Relaxed structures from a DFT study of the etch step *Sr + *OH + HF(g) + NH3(g) → *Sr-F + H2O(g) + NH3(g) (HF turning OH into H2O, with NH3 as the proton's relay, with its F going to Sr) on hydroxylated tetragonal SrTiO3(001), SrO-ended, with 3.3 OH that bridge two Sr and 3.3 lattice OH per nm²

They can include metastable forms and reference structures, such as a clean host or a free molecule. Learned potentials proposed many of the starting structures, and made any amorphous part.

A slab (FH20NO64Sr24Ti16), relaxed in r2SCAN+rVV10 with the first 52 atoms held:
126
Lattice="11.0046 0 0 0 11.0046 0 0 0 27.5" pbc="T T F"
H 7.202 3.811 6.001
H 1.052 4.454 6.001
H 1.699 9.312 6
H 6.559 9.95 6.001
O 7.132 3.881 6.954
O 1.125 4.382 6.954
O 1.627 9.383 6.953
O 6.628 9.88 6.954
H 2.567 8.441 7.75
H 5.689 10.823 7.749
H 8.071 2.937 7.75
H 0.185 5.322 7.752
O 5.189 0.32 8.47
O 8.568 2.433 8.471
O 10.689 5.822 8.472
O 3.065 7.939 8.47
Sr 2.659 0.046 8.571
O 10.838 0.168 8.592
O 2.918 2.586 8.591
Sr 0.096 2.71 8.569
Sr 5.461 2.849 8.569
Sr 2.797 5.41 8.571
Sr 8.16 5.549 8.572
O 5.336 5.67 8.591
O 8.421 8.091 8.593
Sr 5.598 8.211 8.57
Sr 10.963 8.352 8.569
Sr 8.299 10.91 8.571
O 6.912 4.096 10.231
O 1.341 4.164 10.23
O 1.41 9.598 10.231
O 6.843 9.667 10.232
Ti 10.989 0.018 10.427
O 6.875 1.38 10.446
Ti 2.769 2.735 10.428
O 9.629 4.127 10.438
Ti 5.487 5.519 10.428
O 1.373 6.882 10.445
Ti 8.273 8.237 10.431
O 4.128 9.629 10.438
Ti 5.491 0.014 10.511
O 1.373 1.379 10.488
Ti 8.268 2.739 10.513
O 4.128 4.127 10.488
Ti 10.993 5.516 10.512
O 6.875 6.882 10.488
Ti 2.765 8.243 10.513
O 9.63 9.63 10.49
O 4.135 1.363 10.721
O 9.615 1.387 10.721
O 4.112 6.889 10.72
O 9.636 6.866 10.723
Sr 2.696 0.042 12.434
Sr 0.051 2.716 12.429
Sr 5.463 2.803 12.43
O 2.597 2.91 12.431
O 8.093 2.9 12.421
O 0.165 5.363 12.427
Sr 2.79 5.45 12.436
O 5.653 5.359 12.437
Sr 8.202 5.547 12.442
Sr 5.557 8.216 12.435
Sr 10.959 8.308 12.425
O 2.605 8.403 12.432
O 8.098 8.405 12.446
O 0.156 10.847 12.426
O 5.655 10.848 12.436
Sr 8.287 10.956 12.437
O 4.151 1.372 14.143
O 9.63 1.399 14.139
O 4.129 6.905 14.168
O 9.666 6.891 14.165
Ti 8.251 2.737 14.346
Ti 10.972 5.491 14.34
Ti 2.752 8.24 14.333
Ti 5.479 0.008 14.358
Ti 10.972 0.027 14.433
O 1.388 1.364 14.362
O 6.891 1.37 14.427
Ti 2.756 2.728 14.439
O 4.115 4.135 14.379
O 9.617 4.153 14.358
Ti 5.484 5.511 14.438
O 1.396 6.868 14.438
O 6.896 6.869 14.399
O 4.123 9.637 14.433
O 9.622 9.64 14.377
Ti 8.255 8.257 14.459
O 1.331 4.145 14.637
O 6.897 4.089 14.618
O 1.411 9.59 14.612
O 6.842 9.654 14.65
Sr 10.968 8.28 16.188
Sr 2.635 0.019 16.3
O 10.877 0.161 16.268
O 8.589 2.525 16.334
O 2.906 2.563 16.275
Sr 0.104 2.702 16.337
Sr 5.44 2.846 16.306
Sr 2.793 5.415 16.284
Sr 8.146 5.523 16.307
O 5.337 5.65 16.28
O 8.449 8.094 16.311
Sr 5.57 8.186 16.295
O 5.193 0.322 16.395
O 10.673 5.772 16.392
O 3.039 7.973 16.42
Sr 8.278 10.986 16.357
H 8.055 2.967 17.081
H 0.19 5.304 17.119
H 2.484 8.436 17.105
H 5.668 10.766 17.095
O 7.123 3.84 17.916
O 1.162 4.403 17.919
O 6.52 9.759 17.906
O 1.451 9.339 18.001
H 9.089 8.875 18.244
H 10.646 9.473 18.632
F 8.72 0.679 18.77
H 7.294 3.589 18.826
H 6.571 10.088 18.806
H 1.092 4.445 18.874
H 1.818 9.112 18.86
N 9.646 9.432 18.907
H 9.143 10.705 18.923
H 9.578 8.982 19.812

A slab (FH20NO64Sr24Ti16), relaxed in r2SCAN+rVV10 with the first 52 atoms held:
126
Lattice="11.0046 0 0 0 11.0046 0 0 0 27.5" pbc="T T F"
H 7.202 3.811 6.001
H 1.052 4.454 6.001
H 1.699 9.312 6
H 6.559 9.95 6.001
O 7.132 3.881 6.954
O 1.125 4.382 6.954
O 1.627 9.383 6.953
O 6.628 9.88 6.954
H 2.567 8.441 7.75
H 5.689 10.823 7.749
H 8.071 2.937 7.75
H 0.185 5.322 7.752
O 5.189 0.32 8.47
O 8.568 2.433 8.471
O 10.689 5.822 8.472
O 3.065 7.939 8.47
Sr 2.659 0.046 8.571
O 10.838 0.168 8.592
O 2.918 2.586 8.591
Sr 0.096 2.71 8.569
Sr 5.461 2.849 8.569
Sr 2.797 5.41 8.571
Sr 8.16 5.549 8.572
O 5.336 5.67 8.591
O 8.421 8.091 8.593
Sr 5.598 8.211 8.57
Sr 10.963 8.352 8.569
Sr 8.299 10.91 8.571
O 6.912 4.096 10.231
O 1.341 4.164 10.23
O 1.41 9.598 10.231
O 6.843 9.667 10.232
Ti 10.989 0.018 10.427
O 6.875 1.38 10.446
Ti 2.769 2.735 10.428
O 9.629 4.127 10.438
Ti 5.487 5.519 10.428
O 1.373 6.882 10.445
Ti 8.273 8.237 10.431
O 4.128 9.629 10.438
Ti 5.491 0.014 10.511
O 1.373 1.379 10.488
Ti 8.268 2.739 10.513
O 4.128 4.127 10.488
Ti 10.993 5.516 10.512
O 6.875 6.882 10.488
Ti 2.765 8.243 10.513
O 9.63 9.63 10.49
O 4.135 1.363 10.721
O 9.615 1.387 10.721
O 4.112 6.889 10.72
O 9.636 6.866 10.723
Sr 2.699 0.028 12.439
Sr 0.044 2.723 12.435
Sr 5.474 2.792 12.432
O 2.595 2.928 12.416
O 8.117 2.896 12.43
O 5.662 5.34 12.418
O 0.127 5.359 12.421
Sr 2.784 5.452 12.435
Sr 8.207 5.488 12.443
Sr 5.512 8.215 12.428
Sr 0.003 8.293 12.443
O 2.626 8.423 12.423
O 0.115 10.817 12.441
O 5.659 10.848 12.436
Sr 8.294 11 12.444
O 8.107 8.471 12.474
O 4.119 1.36 14.146
O 4.098 6.874 14.148
O 9.593 6.879 14.127
O 9.601 1.365 14.152
O 1.363 1.411 14.302
O 4.138 4.123 14.349
O 1.351 6.914 14.346
O 6.843 6.922 14.306
Ti 8.274 8.219 14.329
O 6.857 1.422 14.407
Ti 2.784 2.724 14.393
Ti 8.274 2.723 14.369
O 9.65 4.12 14.416
Ti 5.513 5.506 14.429
Ti 10.995 5.518 14.357
Ti 2.764 8.228 14.354
O 4.158 9.608 14.438
Ti 5.529 10.993 14.376
Ti 0.004 0.022 14.455
O 6.931 4.114 14.621
O 1.349 4.206 14.603
O 1.439 9.629 14.617
O 9.631 9.582 14.559
O 6.886 9.706 14.669
Sr 2.691 0.096 16.278
O 10.967 0.267 16.262
O 2.877 2.625 16.253
Sr 0.142 2.746 16.292
Sr 5.423 2.821 16.26
Sr 2.809 5.378 16.286
O 5.355 5.646 16.263
Sr 5.558 8.184 16.267
O 5.203 0.332 16.376
O 8.609 2.47 16.403
O 10.722 5.867 16.354
O 2.991 7.882 16.381
O 8.133 7.861 16.351
Sr 0.089 8.43 16.428
Sr 8.143 5.412 16.465
Sr 8.404 10.903 16.458
H 8.028 2.848 17.142
H 0.178 5.389 17.105
H 2.644 8.448 17.146
H 8.464 8.364 17.125
H 5.677 10.808 17.104
O 1.09 4.44 17.942
O 1.874 9.494 17.931
O 6.539 9.823 17.863
O 6.992 3.637 17.957
F 9.497 9.258 17.996
H 6.632 9.861 18.816
H 7.103 3.624 18.908
H 1.181 4.385 18.895
N 9.065 6.307 18.942
H 9.183 7.32 18.875
H 1.7 9.492 18.873
H 9.999 5.908 19.001
H 8.614 6.125 19.831

A slab (FH20NO64Sr24Ti16), relaxed in r2SCAN+rVV10 with the first 52 atoms held:
126
Lattice="11.0046 0 0 0 11.0046 0 0 0 27.5" pbc="T T F"
H 7.202 3.811 6.001
H 1.052 4.454 6.001
H 1.699 9.312 6
H 6.559 9.95 6.001
O 7.132 3.881 6.954
O 1.125 4.382 6.954
O 1.627 9.383 6.953
O 6.628 9.88 6.954
H 2.567 8.441 7.75
H 5.689 10.823 7.749
H 8.071 2.937 7.75
H 0.185 5.322 7.752
O 5.189 0.32 8.47
O 8.568 2.433 8.471
O 10.689 5.822 8.472
O 3.065 7.939 8.47
Sr 2.659 0.046 8.571
O 10.838 0.168 8.592
O 2.918 2.586 8.591
Sr 0.096 2.71 8.569
Sr 5.461 2.849 8.569
Sr 2.797 5.41 8.571
Sr 8.16 5.549 8.572
O 5.336 5.67 8.591
O 8.421 8.091 8.593
Sr 5.598 8.211 8.57
Sr 10.963 8.352 8.569
Sr 8.299 10.91 8.571
O 6.912 4.096 10.231
O 1.341 4.164 10.23
O 1.41 9.598 10.231
O 6.843 9.667 10.232
Ti 10.989 0.018 10.427
O 6.875 1.38 10.446
Ti 2.769 2.735 10.428
O 9.629 4.127 10.438
Ti 5.487 5.519 10.428
O 1.373 6.882 10.445
Ti 8.273 8.237 10.431
O 4.128 9.629 10.438
Ti 5.491 0.014 10.511
O 1.373 1.379 10.488
Ti 8.268 2.739 10.513
O 4.128 4.127 10.488
Ti 10.993 5.516 10.512
O 6.875 6.882 10.488
Ti 2.765 8.243 10.513
O 9.63 9.63 10.49
O 4.135 1.363 10.721
O 9.615 1.387 10.721
O 4.112 6.889 10.72
O 9.636 6.866 10.723
Sr 2.696 0.046 12.42
Sr 0.053 2.715 12.422
Sr 5.469 2.805 12.434
O 2.621 2.927 12.416
O 8.126 2.923 12.424
O 0.129 5.344 12.428
Sr 2.794 5.447 12.441
O 5.633 5.357 12.433
Sr 8.2 5.528 12.439
Sr 5.548 8.201 12.433
Sr 10.965 8.306 12.444
O 2.647 8.429 12.446
O 8.107 8.434 12.443
O 0.134 10.839 12.423
O 5.613 10.801 12.446
Sr 8.303 10.956 12.447
O 9.608 1.37 14.14
O 4.093 1.305 14.164
O 4.067 6.874 14.216
O 9.612 6.855 14.166
O 1.364 1.428 14.285
O 6.821 1.436 14.29
Ti 0.005 5.513 14.34
O 6.828 6.909 14.322
Ti 2.753 8.264 14.342
Ti 0.021 0.017 14.438
Ti 5.567 0.034 14.358
Ti 2.788 2.718 14.416
Ti 8.294 2.713 14.354
O 4.156 4.102 14.368
O 9.642 4.101 14.441
Ti 5.499 5.512 14.438
O 1.339 6.902 14.371
Ti 8.274 8.237 14.438
O 9.659 9.614 14.479
O 6.934 4.125 14.64
O 1.364 4.193 14.609
O 1.426 9.643 14.561
O 4.146 9.565 14.613
O 6.884 9.718 14.662
Sr 2.759 0.076 16.253
O 0.045 0.257 16.255
O 2.905 2.596 16.262
Sr 0.106 2.733 16.26
Sr 5.49 2.911 16.316
Sr 2.78 5.394 16.289
Sr 8.177 5.539 16.296
O 5.327 5.676 16.285
O 8.277 8.018 16.263
Sr 5.62 8.193 16.262
Sr 10.948 8.289 16.333
O 5.305 0.441 16.393
O 8.54 2.328 16.377
O 10.705 5.782 16.388
O 2.573 7.922 16.496
Sr 8.508 10.717 16.587
H 8.091 2.864 17.099
H 0.2 5.288 17.115
H 5.765 10.976 17.112
H 3.022 8.381 17.222
O 7.194 3.877 17.912
O 1.126 4.344 17.935
F 9.982 9.544 18.127
O 6.518 9.801 18.084
O 4.054 9.453 18.249
H 5.051 9.686 18.414
H 0.561 10.601 18.475
H 7.084 9.495 18.798
H 3.466 9.944 18.835
H 1.382 0.938 18.931
H 7.258 3.814 18.866
H 1.014 4.495 18.875
N 1.461 10.932 18.855
H 1.483 10.597 19.813

A slab (FH15O63Sr24Ti16), relaxed in r2SCAN+rVV10 with the first 52 atoms held:
119
Lattice="11.0046 0 0 0 11.0046 0 0 0 27.5" pbc="T T F"
H 7.202 3.811 6.001
H 1.052 4.454 6.001
H 1.699 9.312 6
H 6.559 9.95 6.001
O 7.132 3.881 6.954
O 1.125 4.382 6.954
O 1.627 9.383 6.953
O 6.628 9.88 6.954
H 2.567 8.441 7.75
H 5.689 10.823 7.749
H 8.071 2.937 7.75
H 0.185 5.322 7.752
O 5.189 0.32 8.47
O 8.568 2.433 8.471
O 10.689 5.822 8.472
O 3.065 7.939 8.47
Sr 2.659 0.046 8.571
O 10.838 0.168 8.592
O 2.918 2.586 8.591
Sr 0.096 2.71 8.569
Sr 5.461 2.849 8.569
Sr 2.797 5.41 8.571
Sr 8.16 5.549 8.572
O 5.336 5.67 8.591
O 8.421 8.091 8.593
Sr 5.598 8.211 8.57
Sr 10.963 8.352 8.569
Sr 8.299 10.91 8.571
O 6.912 4.096 10.231
O 1.341 4.164 10.23
O 1.41 9.598 10.231
O 6.843 9.667 10.232
Ti 10.989 0.018 10.427
O 6.875 1.38 10.446
Ti 2.769 2.735 10.428
O 9.629 4.127 10.438
Ti 5.487 5.519 10.428
O 1.373 6.882 10.445
Ti 8.273 8.237 10.431
O 4.128 9.629 10.438
Ti 5.491 0.014 10.511
O 1.373 1.379 10.488
Ti 8.268 2.739 10.513
O 4.128 4.127 10.488
Ti 10.993 5.516 10.512
O 6.875 6.882 10.488
Ti 2.765 8.243 10.513
O 9.63 9.63 10.49
O 4.135 1.363 10.721
O 9.615 1.387 10.721
O 4.112 6.889 10.72
O 9.636 6.866 10.723
Sr 2.694 0.039 12.432
Sr 0.063 2.716 12.442
Sr 5.456 2.792 12.443
O 2.61 2.899 12.441
O 8.064 2.872 12.44
O 5.661 5.345 12.435
O 0.16 5.377 12.432
Sr 2.791 5.444 12.433
Sr 8.205 5.551 12.443
Sr 5.558 8.218 12.425
Sr 10.955 8.303 12.436
O 2.572 8.389 12.418
O 8.118 8.396 12.433
O 0.156 10.861 12.435
O 5.673 10.902 12.43
Sr 8.292 10.952 12.417
O 9.549 1.335 14.15
O 4.098 1.304 14.176
O 4.092 6.858 14.161
O 9.604 6.852 14.214
Ti 5.504 0.017 14.343
O 9.668 4.101 14.321
Ti 2.759 8.261 14.326
O 4.153 9.566 14.311
Ti 10.989 0.042 14.436
O 1.34 1.418 14.383
Ti 8.303 2.8 14.361
O 4.161 4.092 14.378
Ti 0.014 5.536 14.353
Ti 5.495 5.505 14.436
O 1.341 6.905 14.412
O 6.854 6.91 14.373
Ti 8.263 8.282 14.439
O 9.674 9.595 14.375
Ti 2.804 2.727 14.467
O 6.896 9.692 14.528
O 6.795 1.4 14.596
O 6.946 4.125 14.643
O 1.432 9.624 14.63
O 1.374 4.191 14.654
Sr 5.524 8.228 16.147
Sr 2.63 0.02 16.322
Sr 8.312 0.077 16.264
O 10.845 0.188 16.275
O 2.955 2.556 16.298
O 8.683 2.59 16.349
Sr 0.163 2.752 16.34
Sr 2.831 5.431 16.295
Sr 8.164 5.628 16.315
O 5.344 5.66 16.276
O 8.305 8.217 16.328
Sr 10.933 8.367 16.288
Sr 5.582 2.872 16.448
O 10.682 5.8 16.395
O 3.045 7.958 16.372
O 5.114 10.771 16.405
H 5.68 0.222 17.077
H 8.164 3.056 17.083
H 0.206 5.341 17.121
H 2.54 8.438 17.104
F 6.718 1.093 17.799
O 7.287 4.048 17.932
O 1.196 4.441 17.925
O 1.584 9.344 17.917
H 7.345 3.669 18.81
H 1.116 4.509 18.877
H 1.658 9.265 18.869
